Relaxed structures from a DFT study of In on Si's site next to interstitial Fe in Si (Fd-3m)

They can include metastable forms, forms that only their symmetry keeps from distorting, and reference structures, such as a clean host or a free molecule. Many lattices were held, and may come from another functional. Learned potentials proposed many of the starting structures, and made any amorphous part.

A supercell with the defect (1 Fe, 1 In and 215 Si atoms, charge +1, net moment 4 μB), relaxed in HSE06:
217
Lattice="16.3327 0 0 0 0 16.3327 0 -16.3327 0" pbc="T T T"
Si 6.134 -15.701 0.632
Si 3.373 -12.889 0.641
Si 8.894 -12.91 0.633
Si 6.145 -10.158 0.646
Si 8.91 -2.105 0.618
Si 0.676 -15.652 0.682
Si 11.575 -15.651 0.682
Si 14.293 -12.929 0.678
Si 0.683 -10.208 0.681
Si 11.575 -10.203 0.676
Si 3.405 -7.489 0.683
Si 8.854 -7.477 0.674
Si 14.296 -7.489 0.677
Si 0.678 -4.768 0.679
Si 6.125 -4.769 0.681
Si 11.585 -4.773 0.671
Si 3.391 -2.053 0.673
Si 14.293 -2.042 0.678
Si 4.616 -14.407 1.925
Si 7.616 -11.45 1.911
Si 10.207 -14.28 2.029
Si 15.649 -14.29 2.042
Si 12.931 -11.568 2.037
Si 4.767 -8.847 2.046
Si 10.241 -8.812 2.037
Si 15.653 -8.847 2.042
Si 2.039 -6.127 2.039
Si 7.487 -6.127 2.04
Si 12.946 -6.122 2.039
Si 4.75 -3.409 2.032
Si 10.231 -3.426 2.049
Si 15.641 -3.415 2.037
Si 7.547 -0.77 1.981
Si 1.999 -0.729 2.033
Si 12.935 -0.682 2.04
Si 2.04 -11.556 2.064
Si 3.32 -15.7 3.402
Si 8.895 -15.7 3.393
Si 14.291 -15.653 3.403
Fe 6.161 -15.572 3.364
Si 0.672 -12.928 3.405
Si 11.574 -12.932 3.4
In 6.126 -12.804 3.397
Si 3.368 -10.16 3.424
Si 8.882 -10.158 3.383
Si 14.289 -10.207 3.402
Si 0.659 -7.466 3.404
Si 6.124 -7.483 3.403
Si 11.588 -7.466 3.402
Si 3.4 -4.771 3.405
Si 8.847 -4.77 3.401
Si 14.289 -4.763 3.403
Si 0.652 -2.065 3.407
Si 6.131 -2.067 3.396
Si 11.591 -2.058 3.399
Si 10.214 -11.552 4.739
Si 2.032 -14.277 4.777
Si 12.931 -14.291 4.763
Si 15.648 -11.564 4.768
Si 2.009 -8.812 4.769
Si 7.481 -8.847 4.76
Si 12.931 -8.844 4.762
Si 4.761 -6.128 4.766
Si 10.21 -6.125 4.767
Si 15.639 -6.118 4.767
Si 2.025 -3.42 4.758
Si 7.496 -3.409 4.777
Si 12.937 -3.411 4.769
Si 4.725 -0.71 4.802
Si 10.233 -0.72 4.771
Si 15.645 -0.683 4.766
Si 7.6 -14.404 4.909
Si 4.636 -11.453 4.891
Si 0.674 -15.653 6.125
Si 11.57 -15.651 6.122
Si 14.29 -12.93 6.126
Si 0.676 -10.204 6.13
Si 11.569 -10.206 6.123
Si 3.396 -7.479 6.132
Si 8.844 -7.489 6.123
Si 14.289 -7.486 6.128
Si 0.67 -4.769 6.133
Si 6.123 -4.771 6.127
Si 11.57 -4.767 6.127
Si 8.854 -2.053 6.136
Si 14.288 -2.041 6.128
Si 6.126 -15.699 6.206
Si 3.357 -12.913 6.169
Si 8.886 -12.889 6.154
Si 6.105 -10.159 6.161
Si 3.373 -2.085 6.155
Si 4.75 -14.276 7.495
Si 10.221 -14.292 7.498
Si 15.648 -14.29 7.49
Si 2.006 -11.567 7.522
Si 7.463 -11.556 7.487
Si 12.931 -11.567 7.485
Si 4.76 -8.812 7.52
Si 10.206 -8.847 7.484
Si 15.647 -8.846 7.489
Si 2.035 -6.124 7.492
Si 7.489 -6.127 7.489
Si 12.929 -6.127 7.488
Si 4.769 -3.421 7.503
Si 10.215 -3.411 7.494
Si 15.648 -3.401 7.489
Si 2.035 -0.674 7.492
Si 7.494 -0.728 7.528
Si 12.927 -0.681 7.487
Si 14.289 -15.654 8.847
Si 8.846 -10.208 8.844
Si 14.289 -10.207 8.849
Si 11.568 -7.488 8.845
Si 8.849 -4.768 8.85
Si 14.29 -4.765 8.848
Si 0.677 -2.043 8.85
Si 11.57 -2.042 8.848
Si 3.402 -15.652 8.853
Si 8.846 -15.651 8.852
Si 0.658 -12.93 8.869
Si 6.123 -12.928 8.854
Si 11.579 -12.926 8.855
Si 3.398 -10.204 8.852
Si 0.677 -7.488 8.85
Si 6.124 -7.465 8.869
Si 3.394 -4.769 8.858
Si 6.12 -2.065 8.875
Si 2.037 -14.29 10.212
Si 7.484 -14.29 10.211
Si 12.934 -14.293 10.211
Si 4.76 -11.565 10.211
Si 10.208 -11.567 10.207
Si 15.642 -11.566 10.218
Si 2.038 -8.847 10.212
Si 7.485 -8.847 10.208
Si 12.929 -8.845 10.207
Si 4.761 -6.118 10.222
Si 10.21 -6.128 10.206
Si 15.65 -6.125 10.209
Si 2.038 -3.4 10.212
Si 7.49 -3.415 10.219
Si 12.931 -3.404 10.208
Si 4.761 -0.682 10.214
Si 10.211 -0.681 10.208
Si 15.652 -0.68 10.208
Si 0.68 -15.654 11.571
Si 6.125 -15.653 11.569
Si 11.57 -15.653 11.568
Si 3.401 -12.93 11.57
Si 8.85 -12.93 11.567
Si 14.292 -12.93 11.569
Si 0.679 -10.207 11.572
Si 6.125 -10.207 11.57
Si 11.572 -10.207 11.566
Si 3.4 -7.487 11.572
Si 8.851 -7.489 11.563
Si 14.291 -7.487 11.569
Si 0.679 -4.765 11.57
Si 6.125 -4.763 11.572
Si 11.571 -4.766 11.566
Si 3.399 -2.041 11.573
Si 8.85 -2.042 11.567
Si 14.293 -2.043 11.566
Si 4.764 -14.291 12.928
Si 10.212 -14.289 12.927
Si 15.649 -14.293 12.927
Si 2.042 -11.569 12.93
Si 7.491 -11.568 12.929
Si 12.942 -11.566 12.918
Si 4.765 -8.844 12.93
Si 10.212 -8.846 12.925
Si 15.654 -8.846 12.931
Si 2.04 -6.127 12.931
Si 7.489 -6.122 12.915
Si 12.931 -6.126 12.928
Si 4.758 -3.412 12.923
Si 10.212 -3.402 12.924
Si 15.652 -3.404 12.929
Si 2.04 -0.681 12.933
Si 7.488 -0.682 12.924
Si 12.936 -0.68 12.924
Si 3.406 -15.651 14.29
Si 8.845 -15.651 14.285
Si 14.292 -15.652 14.29
Si 0.672 -12.927 14.282
Si 6.127 -12.933 14.287
Si 11.592 -12.929 14.269
Si 3.403 -10.206 14.291
Si 8.852 -10.203 14.285
Si 14.295 -10.207 14.289
Si 0.682 -7.488 14.292
Si 6.126 -7.466 14.273
Si 11.573 -7.489 14.287
Si 3.401 -4.767 14.29
Si 8.856 -4.773 14.276
Si 14.294 -4.767 14.289
Si 6.128 -2.059 14.269
Si 0.68 -2.042 14.29
Si 11.579 -2.046 14.28
Si 2.029 -14.293 15.639
Si 12.933 -14.288 15.649
Si 4.789 -11.552 15.646
Si 10.246 -11.564 15.615
Si 7.491 -8.812 15.62
Si 12.936 -8.847 15.648
Si 10.214 -6.125 15.645
Si 2.033 -3.412 15.645
Si 7.478 -3.427 15.63
Si 12.936 -3.401 15.648
Si 4.757 -0.72 15.626
Si 10.227 -0.669 15.633
Si 15.652 -0.681 15.649
Si 7.498 -14.281 15.653
Si 15.654 -11.567 15.652
Si 2.044 -8.847 15.654
Si 4.761 -6.125 15.651
Si 15.654 -6.128 15.65

A supercell with the defect (1 Fe, 1 In and 215 Si atoms, charge +1, net moment 2 μB), relaxed in HSE06:
217
Lattice="16.3327 0 0 0 0 16.3327 0 -16.3327 0" pbc="T T T"
Si 6.126 -15.658 0.675
Si 0.701 -15.638 0.695
Si 3.408 -12.926 0.681
Si 8.826 -12.923 0.652
Si 14.344 -12.894 0.685
Si 0.694 -10.197 0.685
Si 6.122 -10.205 0.679
Si 11.57 -10.207 0.679
Si 3.396 -7.496 0.685
Si 8.844 -7.489 0.685
Si 14.294 -7.492 0.682
Si 0.694 -4.775 0.68
Si 6.092 -4.794 0.688
Si 11.56 -4.769 0.692
Si 14.343 -2.056 0.697
Si 3.406 -2.045 0.683
Si 11.734 -15.497 0.837
Si 8.745 -2.165 0.802
Si 4.766 -14.294 2.039
Si 15.668 -14.284 2.049
Si 2.047 -11.566 2.043
Si 7.48 -11.568 2.039
Si 12.929 -11.572 2.034
Si 10.207 -8.85 2.042
Si 15.651 -8.851 2.044
Si 4.763 -8.847 2.045
Si 7.482 -6.13 2.047
Si 12.93 -6.131 2.042
Si 4.753 -3.412 2.05
Si 2.05 -0.684 2.047
Si 10.146 -14.279 2.053
Si 2.043 -6.133 2.05
Si 10.194 -3.448 2.088
Si 15.674 -3.429 2.069
Si 7.436 -0.704 2.074
Si 12.976 -0.676 2.113
Si 3.408 -15.653 3.408
Si 8.827 -15.681 3.41
Si 14.346 -15.647 3.441
Si 0.693 -12.922 3.41
Si 6.126 -12.933 3.4
Si 11.568 -12.936 3.397
Si 3.407 -10.208 3.405
Si 8.846 -10.211 3.4
Si 14.291 -10.212 3.403
Si 0.678 -7.491 3.406
Si 6.126 -7.491 3.406
Si 11.568 -7.491 3.406
Si 3.4 -4.773 3.411
Si 8.847 -4.8 3.438
Si 14.283 -4.773 3.413
Si 11.562 -2.052 3.408
Si 0.693 -2.041 3.413
Si 6.092 -2.05 3.433
Si 2.047 -14.29 4.767
Si 7.48 -14.294 4.765
Si 12.929 -14.299 4.761
Si 4.765 -11.57 4.763
Si 10.204 -11.571 4.763
Si 15.651 -11.569 4.764
Si 7.485 -8.851 4.766
Si 12.93 -8.85 4.764
Si 2.042 -8.848 4.764
Si 4.766 -6.129 4.767
Si 10.209 -6.147 4.786
Si 15.652 -6.13 4.769
Si 2.043 -3.412 4.771
Si 7.483 -3.409 4.77
Si 12.93 -3.403 4.77
Si 4.747 -0.684 4.784
Si 10.209 -0.685 4.769
Si 15.679 -0.687 4.791
Si 6.122 -15.654 6.128
Si 11.57 -15.655 6.126
Si 0.695 -15.648 6.136
Si 3.407 -12.928 6.125
Si 8.846 -12.933 6.123
Si 14.29 -12.93 6.121
Si 0.682 -10.207 6.125
Si 6.125 -10.209 6.124
Si 11.571 -10.209 6.124
Si 3.404 -7.488 6.126
Si 8.845 -7.497 6.135
Si 14.29 -7.487 6.127
Si 0.678 -4.767 6.129
Si 6.126 -4.768 6.129
Si 11.568 -4.767 6.13
Si 3.396 -2.046 6.134
Si 8.846 -2.046 6.127
Si 14.294 -2.044 6.13
Si 4.763 -14.288 7.485
Si 10.207 -14.291 7.483
Si 15.651 -14.289 7.482
Si 2.042 -11.568 7.484
Si 7.485 -11.567 7.482
Si 12.93 -11.569 7.483
Si 4.763 -8.847 7.485
Si 10.207 -8.847 7.486
Si 15.651 -8.847 7.485
Si 2.042 -6.126 7.487
Si 7.486 -6.127 7.49
Si 12.93 -6.124 7.489
Si 4.763 -3.406 7.486
Si 10.208 -3.404 7.488
Si 15.651 -3.405 7.49
Si 2.045 -0.681 7.486
Si 7.486 -0.681 7.486
Si 12.932 -0.681 7.485
Si 14.294 -15.651 8.842
Si 3.397 -15.648 8.836
Si 8.845 -15.649 8.845
Si 0.677 -12.926 8.841
Si 6.125 -12.926 8.842
Si 11.569 -12.928 8.843
Si 3.404 -10.207 8.845
Si 8.846 -10.199 8.837
Si 14.29 -10.205 8.846
Si 0.682 -7.486 8.846
Si 6.126 -7.486 8.847
Si 11.572 -7.485 8.848
Si 3.407 -4.766 8.847
Si 8.847 -4.762 8.849
Si 0.694 -2.046 8.836
Si 6.121 -2.04 8.844
Si 11.57 -2.04 8.845
Si 14.291 -4.765 8.851
Si 2.042 -14.282 10.198
Si 7.483 -14.286 10.203
Si 12.931 -14.291 10.203
Si 4.765 -11.565 10.203
Si 15.652 -11.564 10.203
Si 10.21 -11.548 10.187
Si 2.041 -8.846 10.206
Si 7.486 -8.844 10.206
Si 12.93 -8.844 10.209
Si 4.766 -6.124 10.208
Si 10.204 -6.125 10.209
Si 15.651 -6.125 10.208
Si 2.046 -3.403 10.205
Si 7.48 -3.401 10.206
Si 12.929 -3.395 10.211
Si 4.746 -0.679 10.188
Si 10.208 -0.678 10.203
Si 15.677 -0.675 10.182
Si 6.091 -15.644 11.538
Si 8.848 -12.895 11.533
Si 14.344 -2.046 11.534
Si 0.694 -15.653 11.557
Si 11.561 -15.641 11.564
Si 3.398 -12.921 11.559
Si 14.284 -12.92 11.56
Si 0.677 -10.203 11.565
Si 6.125 -10.204 11.565
Si 11.569 -10.204 11.567
Si 3.406 -7.486 11.567
Si 8.846 -7.484 11.572
Si 14.29 -7.482 11.568
Si 0.693 -4.772 11.561
Si 6.126 -4.761 11.572
Si 11.569 -4.759 11.574
Si 3.408 -2.042 11.565
Si 8.825 -2.014 11.561
Si 4.751 -14.282 12.92
Si 15.677 -14.263 12.902
Si 10.195 -14.246 12.886
Si 2.042 -11.56 12.921
Si 7.483 -11.563 12.924
Si 12.931 -11.563 12.931
Si 4.764 -8.846 12.927
Si 10.208 -8.845 12.929
Si 15.65 -8.843 12.928
Si 2.047 -6.127 12.93
Si 7.48 -6.127 12.932
Si 12.928 -6.122 12.938
Si 4.766 -3.4 12.933
Si 10.145 -3.415 12.917
Si 15.669 -3.41 12.923
Si 2.05 -0.678 12.924
Si 7.434 -0.657 12.897
Si 12.975 -0.684 12.863
Si 11.735 -2.201 14.132
Si 8.747 -15.533 14.169
Si 3.406 -15.649 14.288
Si 14.346 -15.635 14.276
Si 0.693 -12.918 14.293
Si 6.091 -12.901 14.282
Si 11.562 -12.926 14.281
Si 3.397 -10.199 14.287
Si 8.846 -10.206 14.288
Si 14.294 -10.204 14.29
Si 0.695 -7.498 14.287
Si 6.122 -7.489 14.293
Si 11.57 -7.488 14.293
Si 3.408 -4.768 14.291
Si 8.826 -4.772 14.319
Si 14.345 -4.8 14.287
Si 0.701 -2.055 14.278
Si 6.126 -2.037 14.296
Si 2.05 -14.286 15.649
Si 7.436 -14.26 15.628
Si 10.209 -11.565 15.648
Si 15.678 -11.543 15.647
Si 12.975 -3.472 15.648
Si 12.976 -14.223 15.657
Si 4.747 -11.55 15.65
Si 2.045 -8.847 15.653
Si 7.486 -8.848 15.652
Si 12.932 -8.848 15.652
Si 15.678 -6.151 15.658
Si 4.746 -6.145 15.655
Si 10.208 -6.131 15.656
Si 2.05 -3.408 15.655
Si 7.435 -3.436 15.675
Si 4.758 -0.681 15.652
In 10.122 -0.682 15.654
Fe 12.842 -0.681 15.65
Si 15.709 -0.68 15.653
